Relaxed surfaces of Y2Zn8Cu3Al6 (R-3m)

Miller indices refer to the conventional cell with roughly a = 8.9 Å, c = 12.9 Å. A slab's termination, or an adsorbate's site, needn't be the most stable one. Unless it was free, the lattice is the bulk crystal's, which may come from another functional.

A (0001) slab (18 Al, 9 Cu, 6 Y and 24 Zn atoms), relaxed in r2SCAN with the first 19 atoms held:
57
Lattice="8.8884 0 0 -4.4442 7.6976 0 0 0 27.0191" pbc="T T F"
Y 0 5.132 11.944
Zn 2.598 0 12.08
Zn 6.29 0 12.08
Zn -1.299 2.25 12.08
Zn 1.299 2.25 12.08
Zn -3.145 5.448 12.08
Zn 3.145 5.448 12.08
Y 4.444 2.566 12.216
Zn 0 0 13.379
Al -2.185 3.87 14.042
Al 2.185 3.87 14.042
Al 0 7.654 14.042
Cu 0 2.566 14.227
Cu -2.222 6.415 14.227
Cu 2.222 6.415 14.227
Al 2.185 1.261 14.412
Al 6.704 1.261 14.412
Al 4.444 5.175 14.412
Zn 0 5.132 15.075
Zn 3.144 0.329 7.637
Zn 5.744 0.329 7.637
Zn 1.857 2.559 7.637
Zn 7.031 2.559 7.637
Zn 3.157 4.81 7.637
Zn 5.732 4.81 7.637
Y 0 0 7.787
Y 0 5.132 8.003
Zn 4.444 2.566 8.967
Al 0 2.508 9.687
Al -2.272 6.444 9.687
Al 2.272 6.444 9.687
Cu 2.239 1.293 9.946
Cu 6.65 1.293 9.946
Cu 4.444 5.113 9.946
Al 4.444 0.061 10.043
Al 2.275 3.818 10.043
Al 6.614 3.818 10.043
Zn 0 0 10.781
Y 4.444 2.566 16.163
Zn -1.309 2.871 16.385
Zn 1.309 2.871 16.385
Zn -2.612 5.129 16.385
Zn 2.612 5.129 16.385
Zn -1.304 7.396 16.385
Zn 1.304 7.396 16.385
Y 0 0 16.546
Cu 4.444 0.042 18.523
Al 2.287 1.321 18.458
Al 6.601 1.321 18.458
Cu 2.259 3.828 18.523
Cu 6.63 3.828 18.523
Al 4.444 5.056 18.458
Zn 0 5.132 18.577
Al 0 2.573 18.706
Al -2.216 6.411 18.706
Al 2.216 6.411 18.706
Zn 4.444 2.566 19.132

A (10-11) slab (24 Al, 12 Cu, 8 Y and 32 Zn atoms), relaxed in r2SCAN:
76
Lattice="6.6912 0 0 1.575 13.2893 0 0 0 28.5154" pbc="T T F"
Cu 1.068 6.894 7.967
Al 5.119 1.431 8.556
Al 2.046 4.806 8.556
Al 5.824 8.127 8.566
Al 2.819 11.579 8.553
Y 5.505 4.857 8.815
Zn 1.611 9.181 8.776
Y 6.228 11.51 8.831
Zn 2.583 0.504 8.863
Zn 0.807 2.421 8.926
Zn 3.334 7.169 8.865
Al 3.28 2.887 9.888
Al 4.047 9.57 9.906
Zn 8.238 13.265 10.219
Zn 7.417 6.588 10.416
Zn 5.774 2.615 10.933
Zn 3.269 5.435 10.913
Cu 4.913 7.367 10.931
Zn 6.58 9.255 10.909
Cu 1.98 10.679 10.918
Zn 4.067 12.079 10.925
Cu 4.156 0.715 10.952
Cu 1.207 4.021 10.956
Zn 1.662 1.469 11.561
Zn 2.452 8.132 11.577
Al 5.789 5.145 11.928
Al 6.599 11.807 11.917
Zn 5.755 0.903 12.889
Zn 1.579 5.611 12.899
Zn 6.542 7.56 12.894
Zn 2.368 12.249 12.883
Y 3.634 3.234 13.222
Al 7.056 3.212 13.218
Al 4.029 6.639 13.217
Y 4.433 9.882 13.233
Al 7.853 9.872 13.21
Al 4.814 13.271 13.212
Cu 1.175 1.041 14.25
Cu 1.975 7.702 14.265
Al 5.812 2.105 15.298
Al 2.785 5.532 15.298
Y 6.207 5.51 15.293
Al 6.602 8.762 15.304
Al 3.563 12.161 15.305
Y 6.983 12.151 15.283
Zn 3.299 1.184 15.622
Zn 1.571 3.133 15.617
Zn 4.086 7.841 15.626
Zn 2.357 9.784 15.633
Al 4.052 3.599 16.588
Al 4.817 10.226 16.598
Zn 0.698 0.612 16.939
Zn 1.488 7.275 16.955
Cu 4.928 1.377 17.585
Zn 6.572 3.309 17.602
Cu 1.944 4.723 17.559
Zn 4.068 6.128 17.583
Cu 5.685 8.029 17.564
Zn 7.349 9.954 17.591
Cu 2.745 11.354 17.597
Zn 4.836 12.778 17.607
Zn 2.424 2.156 18.1
Zn 3.178 8.768 18.296
Al 6.562 5.856 18.627
Al 7.369 12.464 18.61
Zn 2.343 6.323 19.589
Zn 6.507 1.575 19.651
Y 4.336 3.886 19.701
Zn 7.258 8.239 19.653
Y 5.188 10.523 19.685
Zn 3.115 12.852 19.739
Al 4.017 0.616 19.95
Al 1.104 3.937 19.959
Al 4.722 7.312 19.96
Al 1.906 10.454 19.963
Cu 2.082 1.85 20.549

A (11-20) slab (18 Al, 9 Cu, 6 Y and 24 Zn atoms), relaxed in r2SCAN with the first 19 atoms held:
57
Lattice="6.6912 0 0 1.575 9.8793 0 0 0 27.3336" pbc="T T F"
Cu 3.346 0 12.094
Zn 0.833 0.996 12.094
Y 2.843 3.398 12.094
Al 6.253 3.407 12.094
Al 2.013 6.472 12.094
Y 5.423 6.482 12.094
Zn 7.433 8.883 12.094
Zn 4.966 1.444 13.393
Zn 3.301 8.435 13.393
Zn 0.788 4.94 13.94
Al 2.464 0.979 14.279
Cu 0.394 2.47 14.316
Cu 1.181 7.41 14.316
Al 5.803 8.9 14.279
Al 5.015 3.961 14.354
Al 3.251 5.919 14.354
Zn 0 0 14.692
Zn 2.513 3.496 15.239
Zn 5.753 6.384 15.239
Al 1.203 1.541 7.491
Al 7.064 8.338 7.491
Zn 6.611 3.912 7.712
Cu 4.133 4.94 7.713
Zn 1.656 5.967 7.712
Y 4.658 1.531 7.793
Y 3.608 8.348 7.793
Zn 2.409 3.535 8.704
Zn 5.857 6.345 8.704
Zn 0 0 9.436
Al 4.994 3.948 9.822
Al 3.272 5.932 9.822
Al 2.429 0.989 9.86
Cu 0.412 2.457 9.925
Cu 7.855 7.423 9.925
Al 5.837 8.89 9.86
Zn 0.788 4.94 10.238
Zn 4.959 1.437 10.814
Zn 3.307 8.442 10.814
Y 4.613 1.55 16.452
Zn 6.621 3.93 16.477
Zn 1.646 5.95 16.477
Y 3.653 8.329 16.452
Al 1.237 1.519 16.562
Cu 4.133 4.94 16.583
Al 7.029 8.36 16.562
Zn 2.61 3.398 18.038
Zn 5.656 6.481 18.038
Zn 0 0 18.568
Cu 7.002 2.471 18.645
Cu 1.264 7.409 18.645
Al 5.1 4.012 18.794
Al 3.166 5.867 18.794
Al 2.375 0.919 18.937
Zn 0.788 4.94 18.93
Al 5.891 8.96 18.937
Zn 4.823 1.58 19.437
Zn 3.443 8.299 19.437

A (01-12) slab (18 Al, 9 Cu, 6 Y and 24 Zn atoms), relaxed in r2SCAN with the first 19 atoms held:
57
Lattice="6.6912 0 0 0 8.8884 0 0 0 29.1401" pbc="T T F"
Al 3.44 2.26 12.59
Zn 5.07 4.444 12.607
Al 3.44 6.629 12.59
Al 4.678 0 13.143
Zn 0.938 3.145 13.055
Zn 0.938 5.743 13.055
Y 1.268 0 13.153
Cu 5.51 2.222 14.081
Cu 5.51 6.666 14.081
Y 3.061 4.444 15.008
Al 6.342 4.444 15.018
Zn 3.391 1.299 15.107
Zn 3.391 7.589 15.107
Zn 5.949 0 15.554
Al 0.889 2.185 15.571
Al 0.889 6.704 15.571
Cu 1.771 0 16.55
Zn 5.116 2.598 16.55
Zn 5.116 6.29 16.55
Al 4.131 2.085 7.708
Al 4.131 6.803 7.708
Zn 5.836 0 7.844
Zn 1.751 1.305 8.054
Al 5.31 4.444 8.115
Zn 1.751 7.583 8.054
Y 2.076 4.444 8.325
Cu 6.302 2.249 8.992
Cu 6.302 6.64 8.992
Al 0.512 0 10.034
Y 3.885 0 10.169
Zn 4.21 3.138 10.192
Zn 4.21 5.75 10.192
Al 1.686 2.289 10.582
Zn 0.01 4.444 10.553
Al 1.686 6.599 10.582
Zn 5.932 1.835 11.59
Cu 2.546 4.444 11.623
Zn 5.932 7.053 11.59
Zn 4.319 0 17.574
Al 2.65 2.18 17.565
Al 2.65 6.709 17.565
Zn 0.154 1.306 18.025
Zn 0.154 7.583 18.025
Y 0.446 4.444 18.088
Al 3.857 4.444 18.175
Cu 4.734 2.222 18.963
Cu 4.734 6.666 18.963
Y 2.368 0 19.878
Al 5.646 0 20.126
Zn 2.614 3.11 20.273
Zn 2.614 5.779 20.273
Al 0.158 2.23 20.578
Zn 5.016 4.444 20.606
Al 0.158 6.659 20.578
Cu 0.727 4.444 21.07
Zn 4.398 1.856 21.431
Zn 4.398 7.032 21.431
